Relaxed crystal structures

ZrTa2Be2C4 (R-3m), relaxed in r2SCAN:
{"group": "R-3m", "cell": {"a": 3.165, "c": 31.506}, "sites": [["Zr", "3a", 0, 0, 0], ["Ta", "6c", 0, 0, 0.4173], ["Be", "6c", 0, 0, 0.1873], ["C", "6c", 0, 0, 0.2877], ["C", "6c", 0, 0, 0.1286]]}

ZrTa2Al2C2 (R-3m), relaxed in r2SCAN:
{"group": "R-3m", "cell": {"a": 3.149, "c": 36.022}, "sites": [["Zr", "3a", 0, 0, 0], ["Ta", "6c", 0, 0, 0.4059], ["Al", "6c", 0, 0, 0.1351], ["C", "6c", 0, 0, 0.2922]]}

ZrTa2Ga2C2 (P63/mmc), relaxed in r2SCAN:
{"group": "P6_3/mmc", "cell": {"a": 3.178, "c": 23.91}, "sites": [["Zr", "2a", 0, 0, 0], ["Ga", "4e", 0, 0, 0.1988], ["Ta", "4f", "1/3", "2/3", 0.1085], ["C", "4f", "1/3", "2/3", 0.5617]]}

ZrTa2Si2C2 (R-3m), relaxed in r2SCAN:
{"group": "R-3m", "cell": {"a": 3.156, "c": 33.589}, "sites": [["Zr", "3a", 0, 0, 0], ["Ta", "6c", 0, 0, 0.4117], ["Si", "6c", 0, 0, 0.1394], ["C", "6c", 0, 0, 0.29]]}

ZrTa3C3As2 (P2/m), relaxed in r2SCAN:
{"group": "P2/m", "cell": {"a": 5.463, "b": 3.231, "c": 15.465, "beta": 88.84}, "sites": [["C", "1a", 0, 0, 0], ["C", "1e", 0.5, 0.5, 0], ["Ta", "2m", 0.3246, 0, 0.083], ["Ta", "2n", 0.8303, 0.5, 0.0862], ["C", "2m", 0.6587, 0, 0.1665], ["C", "2n", 0.1581, 0.5, 0.1661], ["Zr", "2m", -0.0107, 0, 0.2549], ["Ta", "2n", 0.4861, 0.5, 0.2385], ["As", "2m", 0.3741, 0, 0.3787], ["As", "2n", 0.7345, 0.5, 0.3895]]}

ZrTaBC (Cmcm), relaxed in r2SCAN:
{"group": "Cmcm", "cell": {"a": 3.331, "b": 18.138, "c": 3.247}, "sites": [["Ta", "4c", 0, 0.069, 0.25], ["Zr", "4c", 0, 0.3122, 0.25], ["B", "4c", 0, 0.4674, 0.25], ["C", "4c", 0, 0.1855, 0.25]]}

Zr6Pb3C4 (R3m), relaxed in r2SCAN:
{"group": "R3m", "cell": {"a": 3.381, "c": 72.316}, "sites": [["Pb", "3a", 0, 0, 0], ["Pb", "3a", 0, 0, 0.1428], ["Pb", "3a", 0, 0, 0.8572], ["Zr", "3a", 0, 0, 0.7014], ["Zr", "3a", 0, 0, 0.07], ["Zr", "3a", 0, 0, 0.4388], ["Zr", "3a", 0, 0, 0.2279], ["Zr", "3a", 0, 0, 0.9299], ["Zr", "3a", 0, 0, 0.6319], ["C", "3a", 0, 0, 0.3839], ["C", "3a", 0, 0, 0.7562], ["C", "3a", 0, 0, 0.5771], ["C", "3a", 0, 0, 0.2828]]}
